Relaxed structures: Fm-3m MgO(100) on Fd-3m MgRh2O4(110)

6 cells of MgO(100) on 1 of MgRh2O4(110), with [011] along [1-10]; the film is strained by +1.9% and −4.0% in the plane and +0.7% along its normal. The learned potential PET-MAD placed the film on the substrate, for up to three pairs of terminations. DFT then relaxed up to 6 Å on each side of the interface, with the rest of the substrate held and the rest of the film rigid, and the same atoms of each slab alone.

The interface (70 Mg, 118 O and 32 Rh atoms), relaxed in r2SCAN+rVV10:
220
Lattice="6.029 0 0 0 8.5263 0 0 0 56" pbc="T T F"
Rh 0.003 7.393 6.573
O 0.002 5.469 6.779
O 3.014 5.516 6.891
Rh 1.536 5.332 8.086
Rh 4.494 5.333 8.086
O 1.345 7.441 8.097
O 4.685 7.441 8.095
O 1.628 3.357 8.239
O 4.403 3.358 8.238
Mg 3.015 8.341 8.4
Mg 0.001 2.532 8.656
O 3.015 5.268 9.541
O 0.004 5.391 9.537
Rh 0.001 7.447 9.64
Rh 3.015 3.227 9.652
O 6.028 0.964 9.792
O 3.015 1.161 9.783
Rh 1.507 1.061 11.183
Rh 4.521 1.063 11.184
O 1.595 3.109 11.176
O 4.434 3.109 11.179
Mg 0.001 4.308 11.194
Mg 3.013 6.361 11.186
O 1.388 7.527 11.152
O 4.642 7.527 11.152
O 0 0.984 12.567
O 3.015 1.147 12.567
Rh 3.015 3.197 12.682
Rh 0 7.46 12.682
O 3.015 5.247 12.797
O 0 5.41 12.797
Mg 3.015 0 14.189
Mg 0 2.132 14.189
O 1.623 3.279 14.189
O 4.407 3.279 14.189
Rh 1.507 5.329 14.189
Rh 4.522 5.329 14.189
O 1.392 7.379 14.189
O 4.637 7.379 14.189
O 3.015 5.247 15.581
O 0 5.41 15.581
Rh 3.015 3.197 15.697
Rh 0 7.46 15.697
O 0 0.984 15.812
O 3.015 1.147 15.812
Rh 1.507 1.066 17.204
Rh 4.522 1.066 17.204
O 1.623 3.116 17.204
O 4.407 3.116 17.204
Mg 0 4.263 17.204
Mg 3.015 6.395 17.204
O 1.392 7.542 17.204
O 4.637 7.542 17.204
O 0 0.984 18.596
O 3.015 1.147 18.596
Rh 3.015 3.197 18.711
Rh 0 7.46 18.711
O 3.015 5.247 18.826
O 0 5.41 18.826
Mg 3.015 0 20.218
Mg 0 2.132 20.218
O 1.623 3.279 20.218
O 4.407 3.279 20.218
Rh 1.507 5.329 20.218
Rh 4.522 5.329 20.218
O 1.392 7.379 20.218
O 4.637 7.379 20.218
O 3.015 5.247 21.61
O 0 5.41 21.61
Rh 3.015 3.197 21.726
Rh 0 7.46 21.726
O 0 0.984 21.841
O 3.015 1.147 21.841
Rh 1.507 1.066 23.233
Rh 4.522 1.066 23.233
O 1.623 3.116 23.233
O 4.407 3.116 23.233
Mg 0 4.263 23.233
Mg 3.015 6.395 23.233
O 1.392 7.542 23.233
O 4.637 7.542 23.233
O 0 0.984 24.625
O 3.015 1.147 24.625
Rh 3.015 3.197 24.74
Rh 0 7.46 24.74
O 3.015 5.247 24.855
O 0 5.41 24.855
Mg 0 2.121 26.23
Rh 1.51 5.338 26.244
Rh 4.519 5.338 26.244
O 1.39 7.379 26.236
O 4.639 7.379 26.236
Mg 3.014 -0.001 26.281
O 1.622 3.286 26.251
O 4.407 3.285 26.251
O 3.014 5.242 27.622
O 0 5.441 27.642
Rh 3.014 3.186 27.759
Rh 0 7.493 27.772
O 6.028 1.028 27.859
O 3.014 1.159 27.88
Mg 6.028 4.072 29.026
O 1.438 7.599 29.08
O 4.589 7.599 29.079
Rh 1.514 1.012 29.318
Rh 4.513 1.012 29.318
O 1.647 3.112 29.271
O 4.38 3.112 29.272
Mg 3.014 6.42 29.264
O 6.028 1.148 30.534
O 3.014 0.819 30.562
Rh 3.013 3.854 30.607
O 1.547 4.104 32.211
O 4.479 4.104 32.211
Mg 6.028 2.551 32.36
Mg 3.013 8.413 32.421
Mg 6.028 8.412 32.425
Mg 6.028 5.57 32.495
O 1.499 6.952 32.499
O 4.527 6.952 32.499
Mg 3.013 5.614 32.552
O 1.497 1.258 32.728
O 4.529 1.258 32.728
Mg 3.013 2.513 32.683
O 3.013 5.494 34.612
O 6.027 5.489 34.584
Mg 1.503 6.968 34.629
Mg 4.523 6.968 34.629
Mg 1.482 1.231 34.7
Mg 4.545 1.231 34.7
O 3.013 2.714 34.697
O 6.027 2.722 34.671
Mg 1.497 4.088 34.704
Mg 4.529 4.088 34.704
O 3.013 8.343 34.714
O 6.028 8.334 34.725
O 1.504 1.258 36.801
O 4.522 1.258 36.801
Mg 3.013 2.671 36.798
Mg 6.027 2.674 36.796
O 1.505 4.104 36.789
O 4.521 4.104 36.789
Mg 3.013 5.523 36.787
Mg 6.027 5.523 36.792
O 1.505 6.92 36.785
O 4.521 6.92 36.785
Mg 3.013 8.35 36.781
Mg 6.027 8.347 36.791
Mg 1.506 1.251 38.904
Mg 4.52 1.251 38.904
O 3.013 2.672 38.904
O 6.027 2.672 38.904
Mg 1.506 4.093 38.904
Mg 4.52 4.093 38.904
O 3.013 5.514 38.904
O 6.027 5.514 38.904
Mg 1.506 6.935 38.904
Mg 4.52 6.935 38.904
O 3.013 8.356 38.904
O 6.027 8.356 38.904
O 1.506 1.251 41.011
O 4.52 1.251 41.011
Mg 3.013 2.672 41.011
Mg 6.027 2.672 41.011
O 1.506 4.093 41.011
O 4.52 4.093 41.011
Mg 3.013 5.514 41.011
Mg 6.027 5.514 41.011
O 1.506 6.935 41.011
O 4.52 6.935 41.011
Mg 3.013 8.356 41.011
Mg 6.027 8.356 41.011
Mg 1.506 1.251 43.118
Mg 4.52 1.251 43.118
O 3.013 2.672 43.118
O 6.027 2.672 43.118
Mg 1.506 4.093 43.118
Mg 4.52 4.093 43.118
O 3.013 5.514 43.118
O 6.027 5.514 43.118
Mg 1.506 6.935 43.118
Mg 4.52 6.935 43.118
O 3.013 8.356 43.118
O 6.027 8.356 43.118
O 1.504 1.251 45.21
O 4.519 1.251 45.21
Mg 3.011 2.672 45.227
Mg 6.026 2.672 45.227
O 1.504 4.093 45.21
O 4.519 4.093 45.21
Mg 3.011 5.514 45.227
Mg 6.026 5.514 45.227
O 1.504 6.935 45.21
O 4.519 6.935 45.21
Mg 3.011 8.356 45.227
Mg 6.026 8.356 45.227
Mg 1.503 1.251 47.33
Mg 4.518 1.251 47.33
O 3.01 2.672 47.312
O 6.025 2.672 47.312
Mg 1.503 4.093 47.33
Mg 4.518 4.093 47.33
O 3.01 5.514 47.312
O 6.025 5.514 47.312
Mg 1.503 6.935 47.33
Mg 4.518 6.935 47.33
O 3.01 8.356 47.312
O 6.025 8.356 47.312
O 1.504 1.251 49.441
O 4.518 1.251 49.441
Mg 3.01 2.672 49.428
Mg 6.025 2.672 49.428
O 1.504 4.093 49.441
O 4.518 4.093 49.441
Mg 3.01 5.514 49.428
Mg 6.025 5.514 49.428
O 1.504 6.935 49.441
O 4.518 6.935 49.441
Mg 3.01 8.356 49.428
Mg 6.025 8.356 49.428

The strained slab of Fm-3m MgO(100) alone (54 Mg and 54 O atoms), relaxed in r2SCAN+rVV10:
108
Lattice="6.029 0 0 0 8.5263 0 0 0 30.24" pbc="T T F"
O 1.507 1.232 6.655
O 4.522 1.232 6.655
Mg 0 2.654 6.694
Mg 3.015 2.654 6.694
O 1.507 4.074 6.655
O 4.522 4.074 6.655
Mg 0 5.496 6.694
Mg 3.015 5.496 6.694
O 1.508 6.917 6.655
O 4.522 6.917 6.655
Mg 0 8.338 6.694
Mg 3.015 8.338 6.694
Mg 1.508 1.232 8.786
Mg 4.522 1.232 8.786
O 0 2.654 8.793
O 3.015 2.653 8.793
Mg 1.508 4.074 8.786
Mg 4.522 4.074 8.786
O 0 5.496 8.793
O 3.015 5.496 8.793
Mg 1.508 6.917 8.786
Mg 4.522 6.917 8.786
O 0 8.338 8.793
O 3.015 8.338 8.793
O 1.508 1.232 10.901
O 4.522 1.232 10.901
Mg 0 2.653 10.902
Mg 3.015 2.653 10.902
O 1.508 4.074 10.901
O 4.522 4.074 10.901
Mg 0 5.495 10.902
Mg 3.015 5.495 10.902
O 1.508 6.917 10.901
O 4.522 6.917 10.901
Mg 0 8.338 10.902
Mg 3.015 8.338 10.902
Mg 1.508 1.232 13.013
Mg 4.522 1.232 13.013
O 0.001 2.653 13.013
O 3.015 2.653 13.013
Mg 1.508 4.074 13.013
Mg 4.522 4.074 13.013
O 0.001 5.495 13.013
O 3.015 5.495 13.013
Mg 1.508 6.917 13.013
Mg 4.522 6.917 13.013
O 0.001 8.338 13.013
O 3.015 8.338 13.013
O 1.508 1.232 15.12
O 4.522 1.232 15.12
Mg 0.001 2.653 15.12
Mg 3.015 2.653 15.12
O 1.508 4.074 15.12
O 4.522 4.074 15.12
Mg 0.001 5.495 15.12
Mg 3.015 5.495 15.12
O 1.508 6.917 15.12
O 4.522 6.917 15.12
Mg 0.001 8.338 15.12
Mg 3.015 8.338 15.12
Mg 1.508 1.232 17.227
Mg 4.522 1.232 17.227
O 0.001 2.653 17.227
O 3.015 2.653 17.227
Mg 1.508 4.074 17.227
Mg 4.522 4.074 17.227
O 0.001 5.495 17.227
O 3.015 5.495 17.227
Mg 1.508 6.917 17.227
Mg 4.522 6.917 17.227
O 0.001 8.338 17.227
O 3.015 8.338 17.227
O 1.506 1.232 19.318
O 4.521 1.232 19.318
Mg 3.013 2.653 19.336
Mg 6.028 2.653 19.336
O 1.506 4.074 19.318
O 4.521 4.074 19.318
Mg 3.013 5.495 19.336
Mg 6.028 5.495 19.336
O 1.506 6.916 19.318
O 4.521 6.916 19.318
Mg 3.013 8.337 19.336
Mg 6.028 8.337 19.336
Mg 1.505 1.232 21.439
Mg 4.52 1.232 21.439
O 3.013 2.653 21.421
O 6.027 2.653 21.421
Mg 1.505 4.074 21.439
Mg 4.52 4.074 21.439
O 3.013 5.495 21.421
O 6.027 5.495 21.421
Mg 1.505 6.917 21.439
Mg 4.52 6.917 21.439
O 3.013 8.337 21.421
O 6.027 8.337 21.421
Mg 3.012 2.654 23.536
Mg 6.027 2.654 23.536
Mg 3.012 5.496 23.536
Mg 6.027 5.496 23.536
Mg 3.012 8.338 23.536
Mg 6.027 8.338 23.536
O 1.506 1.233 23.55
O 4.52 1.233 23.55
O 1.506 4.075 23.55
O 4.52 4.075 23.55
O 1.506 6.917 23.55
O 4.52 6.917 23.55

The interface (70 Mg, 118 O and 32 Rh atoms), relaxed in r2SCAN+rVV10:
220
Lattice="6.029 0 0 0 8.5263 0 0 0 56" pbc="T T F"
O 1.405 7.578 6.593
O 4.629 7.42 6.653
Rh 1.768 1.017 6.9
Mg 2.994 6.563 6.872
O 0.165 0.943 7.928
Rh 5.981 7.467 7.94
O 3.167 1.15 8.11
Rh 3 3.043 8.078
O 3.002 5.127 8.163
O 6.022 5.461 8.222
Mg 0.037 2.117 9.484
O 1.674 3.272 9.531
Rh 1.499 5.314 9.536
Rh 4.535 5.308 9.537
O 1.386 7.354 9.52
O 4.633 7.352 9.52
O 4.504 3.297 9.634
Mg 3.024 8.451 9.636
O 0 5.427 10.938
Rh 3.033 3.196 11.045
O 3.018 5.229 10.958
Rh 0 7.463 11.024
O 0.002 0.99 11.154
O 3.018 1.144 11.181
Rh 1.507 1.066 12.547
Rh 4.522 1.066 12.547
O 1.623 3.116 12.547
O 4.407 3.116 12.547
Mg 0 4.263 12.547
Mg 3.015 6.395 12.547
O 1.392 7.542 12.547
O 4.637 7.542 12.547
O 0 0.984 13.939
O 3.015 1.147 13.939
Rh 3.015 3.197 14.054
Rh 0 7.46 14.054
O 3.015 5.247 14.169
O 0 5.41 14.169
Mg 3.015 0 15.561
Mg 0 2.132 15.561
O 1.623 3.279 15.561
O 4.407 3.279 15.561
Rh 1.507 5.329 15.561
Rh 4.522 5.329 15.561
O 1.392 7.379 15.561
O 4.637 7.379 15.561
O 3.015 5.247 16.953
O 0 5.41 16.953
Rh 3.015 3.197 17.068
Rh 0 7.46 17.068
O 0 0.984 17.184
O 3.015 1.147 17.184
Rh 1.507 1.066 18.576
Rh 4.522 1.066 18.576
O 1.623 3.116 18.576
O 4.407 3.116 18.576
Mg 0 4.263 18.576
Mg 3.015 6.395 18.576
O 1.392 7.542 18.576
O 4.637 7.542 18.576
O 0 0.984 19.968
O 3.015 1.147 19.968
Rh 3.015 3.197 20.083
Rh 0 7.46 20.083
O 3.015 5.247 20.198
O 0 5.41 20.198
Mg 3.015 0 21.59
Mg 0 2.132 21.59
O 1.623 3.279 21.59
O 4.407 3.279 21.59
Rh 1.507 5.329 21.59
Rh 4.522 5.329 21.59
O 1.392 7.379 21.59
O 4.637 7.379 21.59
O 3.015 5.247 22.982
O 0 5.41 22.982
Rh 3.015 3.197 23.097
Rh 0 7.46 23.097
O 0 0.984 23.213
O 3.015 1.147 23.213
Rh 1.507 1.066 24.605
Rh 4.522 1.066 24.605
O 1.623 3.116 24.605
O 4.407 3.116 24.605
Mg 0 4.263 24.605
Mg 3.015 6.395 24.605
O 1.392 7.542 24.605
O 4.637 7.542 24.605
O 0.002 0.987 25.985
O 3.014 1.148 25.985
Rh 3.019 3.196 26.112
Rh 0.019 7.47 26.123
O 3.009 5.231 26.221
O 0.007 5.441 26.212
O 1.462 7.363 27.545
Mg 6.028 2.156 27.584
O 1.611 3.292 27.594
O 4.432 3.335 27.594
Rh 1.517 5.35 27.621
Rh 4.527 5.356 27.613
O 4.689 7.396 27.641
Mg 3.042 8.518 27.618
O 3.015 5.148 28.898
O 6.008 5.52 28.997
O 3.311 1.218 29.097
Rh 2.997 3.159 29.126
O 0.098 0.98 29.163
Rh 5.945 7.604 29.197
Rh 4.724 1.147 30.428
O 1.613 3.162 30.398
Mg 0.026 4.172 30.373
O 4.433 3.159 30.504
O 0.039 1.377 32.344
Mg 1.685 2.831 32.328
O 3.155 1.356 32.445
O 0.07 4.325 32.422
Mg 4.538 2.897 32.516
Mg 1.607 8.503 32.488
Mg 1.633 5.685 32.614
Mg 4.557 5.697 32.603
O 0.112 7.076 32.552
O 3.089 7.089 32.594
Mg 4.61 8.419 32.623
O 3.09 4.304 32.679
O 1.591 0.009 34.636
Mg 0.093 1.421 34.627
Mg 3.101 1.417 34.626
O 1.58 2.816 34.611
O 4.626 2.827 34.63
Mg 0.097 4.248 34.64
Mg 3.091 4.249 34.674
O 1.58 5.677 34.7
O 4.626 5.681 34.687
Mg 0.103 7.096 34.678
Mg 3.092 7.097 34.682
O 4.62 8.521 34.667
Mg 1.597 0.002 36.77
O 0.092 1.416 36.767
O 3.106 1.418 36.758
Mg 1.594 2.831 36.764
Mg 4.617 2.833 36.765
O 0.092 4.25 36.771
O 3.105 4.25 36.769
Mg 1.594 5.675 36.781
Mg 4.618 5.676 36.771
O 0.094 7.105 36.781
O 3.104 7.103 36.774
Mg 4.616 8.525 36.771
Mg 0.094 1.416 38.883
Mg 3.108 1.416 38.883
O 1.601 2.837 38.883
O 4.615 2.837 38.883
Mg 0.094 4.258 38.883
Mg 3.108 4.258 38.883
O 1.601 5.68 38.883
O 4.615 5.68 38.883
Mg 0.094 7.101 38.883
Mg 3.108 7.101 38.883
O 1.601 8.522 38.883
O 4.615 8.522 38.883
O 0.094 1.416 40.99
O 3.108 1.416 40.99
Mg 1.601 2.837 40.99
Mg 4.615 2.837 40.99
O 0.094 4.258 40.99
O 3.108 4.258 40.99
Mg 1.601 5.68 40.99
Mg 4.615 5.68 40.99
O 0.094 7.101 40.99
O 3.108 7.101 40.99
Mg 1.601 8.522 40.99
Mg 4.615 8.522 40.99
Mg 0.094 1.416 43.097
Mg 3.108 1.416 43.097
O 1.601 2.837 43.097
O 4.615 2.837 43.097
Mg 0.094 4.258 43.097
Mg 3.108 4.258 43.097
O 1.601 5.68 43.097
O 4.615 5.68 43.097
Mg 0.094 7.101 43.097
Mg 3.108 7.101 43.097
O 1.601 8.522 43.097
O 4.615 8.522 43.097
O 0.092 1.416 45.189
O 3.107 1.416 45.189
Mg 1.599 2.837 45.206
Mg 4.613 2.837 45.206
O 0.092 4.258 45.189
O 3.107 4.258 45.189
Mg 1.599 5.679 45.206
Mg 4.613 5.679 45.206
O 0.092 7.1 45.189
O 3.107 7.1 45.189
Mg 1.599 8.521 45.206
Mg 4.613 8.521 45.206
Mg 0.091 1.416 47.309
Mg 3.106 1.416 47.309
O 1.598 2.837 47.291
O 4.613 2.837 47.291
Mg 0.091 4.258 47.309
Mg 3.106 4.258 47.309
O 1.598 5.679 47.291
O 4.613 5.679 47.291
Mg 0.091 7.1 47.309
Mg 3.106 7.1 47.309
O 1.598 8.521 47.291
O 4.613 8.521 47.291
O 0.092 1.417 49.42
O 3.106 1.417 49.42
Mg 1.598 2.837 49.406
Mg 4.613 2.837 49.406
O 0.092 4.259 49.42
O 3.106 4.259 49.42
Mg 1.598 5.68 49.406
Mg 4.613 5.68 49.406
O 0.092 7.101 49.42
O 3.106 7.101 49.42
Mg 1.598 8.522 49.406
Mg 4.613 8.522 49.406

The interface (70 Mg, 118 O and 32 Rh atoms), relaxed in r2SCAN+rVV10:
220
Lattice="6.029 0 0 0 8.5263 0 0 0 56" pbc="T T F"
O 6.022 0.956 6.595
Rh 0.001 7.638 6.734
O 0.003 5.523 6.894
Mg 0.002 2.231 8.06
O 1.402 7.39 8.111
O 4.629 7.39 8.112
Rh 1.536 5.314 8.157
Rh 4.498 5.313 8.159
O 1.585 3.36 8.275
O 4.449 3.36 8.277
Mg 3.016 8.474 8.283
Rh 3.016 3.202 9.635
O 3.017 5.232 9.571
O 6.028 5.468 9.568
Rh 0.002 7.478 9.653
O 6.028 0.999 9.754
O 3.015 1.159 9.764
Mg 0 4.237 11.138
O 1.387 7.545 11.139
O 4.644 7.545 11.138
Rh 1.502 1.075 11.154
Rh 4.527 1.077 11.154
O 1.616 3.11 11.177
O 4.412 3.109 11.179
Mg 3.015 6.383 11.174
O 0 0.984 12.546
O 3.015 1.147 12.546
Rh 3.015 3.197 12.662
Rh 0 7.46 12.662
O 3.015 5.247 12.777
O 0 5.41 12.777
Mg 3.015 0 14.169
Mg 0 2.132 14.169
O 1.623 3.279 14.169
O 4.407 3.279 14.169
Rh 1.507 5.329 14.169
Rh 4.522 5.329 14.169
O 1.392 7.379 14.169
O 4.637 7.379 14.169
O 3.015 5.247 15.561
O 0 5.41 15.561
Rh 3.015 3.197 15.676
Rh 0 7.46 15.676
O 0 0.984 15.791
O 3.015 1.147 15.791
Rh 1.507 1.066 17.183
Rh 4.522 1.066 17.183
O 1.623 3.116 17.183
O 4.407 3.116 17.183
Mg 0 4.263 17.183
Mg 3.015 6.395 17.183
O 1.392 7.542 17.183
O 4.637 7.542 17.183
O 0 0.984 18.576
O 3.015 1.147 18.576
Rh 3.015 3.197 18.691
Rh 0 7.46 18.691
O 3.015 5.247 18.806
O 0 5.41 18.806
Mg 3.015 0 20.198
Mg 0 2.132 20.198
O 1.623 3.279 20.198
O 4.407 3.279 20.198
Rh 1.507 5.329 20.198
Rh 4.522 5.329 20.198
O 1.392 7.379 20.198
O 4.637 7.379 20.198
O 3.015 5.247 21.59
O 0 5.41 21.59
Rh 3.015 3.197 21.705
Rh 0 7.46 21.705
O 0 0.984 21.82
O 3.015 1.147 21.82
Rh 1.507 1.066 23.212
Rh 4.522 1.066 23.212
O 1.623 3.116 23.212
O 4.407 3.116 23.212
Mg 0 4.263 23.212
Mg 3.015 6.395 23.212
O 1.392 7.542 23.212
O 4.637 7.542 23.212
O 0 0.984 24.605
O 3.015 1.147 24.605
Rh 3.015 3.197 24.72
Rh 0 7.46 24.72
O 3.015 5.247 24.835
O 0 5.41 24.835
Mg 0.009 2.139 26.234
O 1.613 3.293 26.217
O 4.4 3.276 26.205
Rh 1.511 5.328 26.218
Rh 4.53 5.33 26.226
O 1.419 7.371 26.196
Mg 3.035 8.509 26.233
O 4.67 7.376 26.254
O 3.011 5.239 27.576
O 0.014 5.408 27.627
Rh 3.021 3.213 27.711
O 0.122 0.936 27.821
O 3.065 1.207 27.844
Rh 0.079 7.439 27.771
O 4.52 3.022 29.037
O 1.517 7.595 29.132
O 4.72 7.598 29.139
Rh 4.633 0.999 29.169
Rh 1.568 1.063 29.249
Mg 3.132 6.426 29.197
O 1.722 3.221 29.35
Mg 5.731 4.481 29.348
O 4.004 5.172 30.394
O 3.149 1.219 30.538
Rh 3.342 3.275 30.613
O 5.08 3.368 32.29
O 2.116 3.403 32.408
Mg 0.599 1.93 32.537
Mg 3.71 4.983 32.464
Mg 3.605 1.817 32.629
Mg 0.639 4.866 32.622
O 2.132 6.263 32.605
Mg 0.628 7.667 32.64
Mg 3.639 7.68 32.614
O 5.154 0.535 32.653
O 5.209 6.279 32.697
O 2.067 0.526 32.761
Mg 5.157 0.549 34.733
O 0.607 2.021 34.7
O 3.639 1.993 34.712
Mg 2.149 3.401 34.71
Mg 5.127 3.401 34.732
O 0.631 4.788 34.688
O 3.647 4.808 34.691
Mg 2.144 6.248 34.713
Mg 5.15 6.251 34.735
Mg 2.108 0.549 34.758
O 0.624 7.653 34.793
O 3.641 7.664 34.759
O 5.147 0.568 36.848
Mg 0.622 1.988 36.841
Mg 3.64 1.981 36.846
O 2.135 3.402 36.834
O 5.145 3.405 36.839
Mg 0.629 4.821 36.84
Mg 3.64 4.824 36.84
O 2.135 6.234 36.843
O 5.149 6.233 36.848
Mg 0.625 7.661 36.85
Mg 3.641 7.664 36.842
O 2.131 0.57 36.85
Mg 2.134 0.562 38.957
Mg 5.149 0.562 38.957
O 0.627 1.983 38.957
O 3.641 1.983 38.957
Mg 2.134 3.404 38.957
Mg 5.149 3.404 38.957
O 0.627 4.825 38.957
O 3.641 4.825 38.957
Mg 2.134 6.246 38.957
Mg 5.149 6.246 38.957
O 0.627 7.667 38.957
O 3.641 7.667 38.957
O 2.134 0.562 41.064
O 5.149 0.562 41.064
Mg 0.627 1.983 41.064
Mg 3.641 1.983 41.064
O 2.134 3.404 41.064
O 5.149 3.404 41.064
Mg 0.627 4.825 41.064
Mg 3.641 4.825 41.064
O 2.134 6.246 41.064
O 5.149 6.246 41.064
Mg 0.627 7.667 41.064
Mg 3.641 7.667 41.064
Mg 2.134 0.562 43.171
Mg 5.149 0.562 43.171
O 0.627 1.983 43.171
O 3.641 1.983 43.171
Mg 2.134 3.404 43.171
Mg 5.149 3.404 43.171
O 0.627 4.825 43.171
O 3.641 4.825 43.171
Mg 2.134 6.246 43.171
Mg 5.149 6.246 43.171
O 0.627 7.667 43.171
O 3.641 7.667 43.171
O 2.133 0.562 45.263
O 5.147 0.562 45.263
Mg 0.625 1.982 45.281
Mg 3.639 1.982 45.281
O 2.133 3.404 45.263
O 5.147 3.404 45.263
Mg 0.625 4.825 45.281
Mg 3.639 4.825 45.281
O 2.133 6.246 45.263
O 5.147 6.246 45.263
Mg 0.625 7.667 45.281
Mg 3.639 7.667 45.281
Mg 2.132 0.562 47.383
Mg 5.146 0.562 47.383
O 0.625 1.983 47.365
O 3.639 1.983 47.365
Mg 2.132 3.404 47.383
Mg 5.146 3.404 47.383
O 0.625 4.825 47.365
O 3.639 4.825 47.365
Mg 2.132 6.246 47.383
Mg 5.146 6.246 47.383
O 0.625 7.667 47.365
O 3.639 7.667 47.365
O 2.132 0.562 49.495
O 5.147 0.562 49.495
Mg 0.624 1.983 49.481
Mg 3.639 1.983 49.481
O 2.132 3.404 49.495
O 5.147 3.404 49.495
Mg 0.624 4.825 49.481
Mg 3.639 4.825 49.481
O 2.132 6.246 49.495
O 5.147 6.246 49.495
Mg 0.624 7.667 49.481
Mg 3.639 7.667 49.481
